Relaxed crystal structures

Al5Sb3Te3 (Cm), relaxed in r2SCAN:
{"group": "Cm", "cell": {"a": 7.445, "b": 12.911, "c": 7.465, "beta": 109.56}, "sites": [["Al", "4b", 0, 0.3396, 0], ["Al", "2a", 0.4947, 0, 0.5317], ["Al", "4b", 0.4968, 0.3334, 0.5184], ["Te", "2a", 0.1134, 0, 0.3767], ["Sb", "4b", 0.1154, 0.3341, 0.3834], ["Sb", "2a", 0.6615, 0, 0.9008], ["Te", "4b", 0.6183, 0.3401, 0.8955]]}

Hg2BeTe3 (Imm2), relaxed in r2SCAN:
{"group": "Imm2", "cell": {"a": 4.387, "b": 13.194, "c": 6.334}, "sites": [["Be", "2a", 0, 0, 0], ["Hg", "4d", 0, 0.3403, 0.0003], ["Te", "2b", 0, 0.5, 0.7036], ["Te", "4d", 0, 0.152, 0.7817]]}
